Relaxed crystal structures

SrLa2ZnO5 (P4/mmm), relaxed in r2SCAN:
{"group": "P4/mmm", "cell": {"a": 3.471, "c": 11.951}, "sites": [["Sr", "1a", 0, 0, 0], ["La", "2h", 0.5, 0.5, 0.2935], ["Zn", "1b", 0, 0, 0.5], ["O", "1d", 0.5, 0.5, 0.5], ["O", "2g", 0, 0, 0.3347], ["O", "2h", 0.5, 0.5, 0.114]]}

SrLa2ZnO5 (Pnma), relaxed in r2SCAN:
{"group": "Pnma", "cell": {"a": 12.727, "b": 5.933, "c": 7.391}, "sites": [["Sr", "4c", 0.9214, 0.25, 0.8893], ["La", "4c", 0.2916, 0.25, 0.1194], ["La", "4c", 0.0734, 0.25, 0.3928], ["Zn", "4c", 0.6561, 0.25, 0.6957], ["O", "8d", 0.4363, -0.0149, 0.1759], ["O", "8d", 0.2168, 0.5171, 0.3357], ["O", "4c", 0.0948, 0.25, 0.0517]]}

SrLa2ZnO5 (P4/ncc), relaxed in r2SCAN:
{"group": "P4/ncc", "origin": 2, "cell": {"a": 6.904, "c": 11.371}, "sites": [["Sr", "4c", 0.25, 0.25, 0.489], ["La", "8f", 0.5728, 0.4272, 0.25], ["Zn", "4b", 0.75, 0.25, 0], ["O", "4c", 0.25, 0.25, 0.213], ["O", "16g", 0.5747, 0.1351, 0.3853]]}

SrLa2ZnO5 (Pnma), relaxed in r2SCAN:
{"group": "Pnma", "cell": {"a": 9.952, "b": 7.974, "c": 6.792}, "sites": [["Sr", "4c", 0.024, 0.25, 0.6053], ["La", "8d", 0.1739, 0.0335, 0.0629], ["Zn", "4c", 0.3923, 0.25, 0.2816], ["O", "8d", 0.4012, 0.0237, 0.2033], ["O", "4c", 0.1897, 0.25, 0.3279], ["O", "4c", 0.4893, 0.25, 0.5277], ["O", "4c", 0.2739, 0.25, 0.8754]]}

SrLa2ZnO5 (P21/c), relaxed in r2SCAN:
{"group": "P2_1/c", "cell": {"a": 6.949, "b": 6.91, "c": 11.347, "beta": 89.52}, "sites": [["La", "4e", 0.2359, 0.2828, 0.4868], ["La", "4e", 0.5713, 0.4364, 0.2422], ["Sr", "4e", 0.9312, 0.0785, 0.2575], ["Zn", "4e", 0.7444, 0.2386, 0.4995], ["O", "4e", 0.2585, 0.2634, 0.1902], ["O", "4e", 0.54, 0.1757, 0.3894], ["O", "4e", 0.9241, 0.3721, 0.3941], ["O", "4e", 0.8372, 0.0326, 0.5999], ["O", "4e", 0.6447, 0.4198, 0.6194]]}

SrLa2ZnO5 (Pbcm), relaxed in r2SCAN:
{"group": "Pbcm", "cell": {"a": 6.701, "b": 6.686, "c": 11.498}, "sites": [["La", "4c", 0.217, 0.25, 0], ["La", "4d", 0.5823, 0.4184, 0.25], ["Sr", "4d", 0.9168, 0.0818, 0.25], ["Zn", "4c", 0.7365, 0.25, 0], ["O", "4d", 0.2561, 0.2459, 0.25], ["O", "8e", 0.5904, 0.0915, 0.391], ["O", "8e", 0.9071, 0.4087, 0.3997]]}

SrLa2ZnO5 (Ccce), relaxed in r2SCAN:
{"group": "Ccce", "origin": 1, "cell": {"a": 9.866, "b": 9.677, "c": 11.398}, "sites": [["La", "8h", 0.25, 0.25, 0.2361], ["La", "8e", 0.1817, 0, 0], ["Sr", "8f", 0, 0.1754, 0.5], ["Zn", "8g", 0, 0, 0.2513], ["O", "8h", 0.25, 0.25, 0.4415], ["O", "16i", 0.0531, 0.1429, 0.1397], ["O", "16i", 0.1491, -0.0425, 0.3582]]}

SrLa2ZnO5 (Pna21), relaxed in r2SCAN:
{"group": "Pna2_1", "cell": {"a": 11.392, "b": 6.913, "c": 6.93}, "sites": [["La", "4a", 0.235, 0.2395, 0.285], ["La", "4a", 1.0022, 0.5744, 0.4676], ["Sr", "4a", -0.0013, 0.9285, 0.1099], ["Zn", "4a", 0.2503, 0.7489, 0.2837], ["O", "4a", 0.9412, 0.27, 0.2846], ["O", "4a", 0.1384, 0.5545, 0.1884], ["O", "4a", 0.1427, 0.9409, 0.3857], ["O", "4a", 0.3569, 0.854, 0.0888], ["O", "4a", 0.3614, 0.6585, 0.4779]]}

SrLa2ZnO5 (P21/c), relaxed in r2SCAN:
{"group": "P2_1/c", "cell": {"a": 7.818, "b": 6.825, "c": 9.991, "beta": 90.39}, "sites": [["La", "4e", 0.2472, 0.6035, 0.0211], ["La", "4e", 0.0268, 0.0686, 0.1784], ["Sr", "4e", 0.4684, 0.0736, 0.1727], ["Zn", "4e", 0.2538, 0.2976, 0.3953], ["O", "4e", 0.0354, 0.1785, 0.4164], ["O", "4e", 0.4725, 0.1924, 0.4197], ["O", "4e", 0.2324, 0.3526, 0.2006], ["O", "4e", 0.2293, 0.534, 0.4975], ["O", "4e", 0.2266, 0.8463, 0.2824]]}

SrLa2ZnO5 (P4/mbm), relaxed in r2SCAN:
{"group": "P4/mbm", "cell": {"a": 6.777, "c": 5.915}, "sites": [["Sr", "2a", 0, 0, 0], ["La", "4h", 0.1728, 0.6728, 0.5], ["Zn", "2d", 0, 0.5, 0], ["O", "2b", 0, 0, 0.5], ["O", "8k", 0.3539, 0.8539, 0.235]]}

SrLa2ZnO5 (P4212), relaxed in r2SCAN:
{"group": "P42_12", "cell": {"a": 6.896, "c": 11.377}, "sites": [["Sr", "4e", 0.1714, 0.1714, 0], ["La", "2c", 0, 0.5, 0.2247], ["La", "2c", 0, 0.5, 0.754], ["La", "4f", 0.3201, 0.3201, 0.5], ["Zn", "4d", 0, 0, 0.2494], ["O", "2c", 0, 0.5, 0.4412], ["O", "2c", 0, 0.5, 0.9479], ["O", "8g", 0.0972, 0.1905, 0.6338], ["O", "8g", 0.1151, 0.8088, 0.1488]]}

SrLa2ZnO5 (C2/m), relaxed in r2SCAN:
{"group": "C2/m", "cell": {"a": 14.12, "b": 3.715, "c": 21.289, "beta": 94.56}, "sites": [["Sr", "4i", 0.0307, 0, 0.3116], ["Sr", "4i", 0.2244, 0, 0.6513], ["La", "4i", 0.0474, 0, 0.8758], ["La", "4i", 0.1359, 0, 0.4709], ["La", "4i", 0.33, 0, 0.8079], ["La", "4i", 0.3595, 0, 0.9766], ["Zn", "4i", 0.3715, 0, 0.2375], ["Zn", "4i", 0.4368, 0, 0.4159], ["O", "4i", 0.0346, 0, 0.5652], ["O", "4i", 0.1343, 0, 0.1173], ["O", "4i", 0.1598, 0, 0.7909], ["O", "4i", 0.1803, 0, 0.9609], ["O", "4i", 0.1913, 0, 0.2698], ["O", "4i", 0.3045, 0, 0.4525], ["O", "4i", 0.382, 0, 0.6049], ["O", "4i", 0.4007, 0, 0.327], ["O", "4i", 0.4801, 0, 0.0635], ["O", "4i", 0.4928, 0, 0.7887]]}
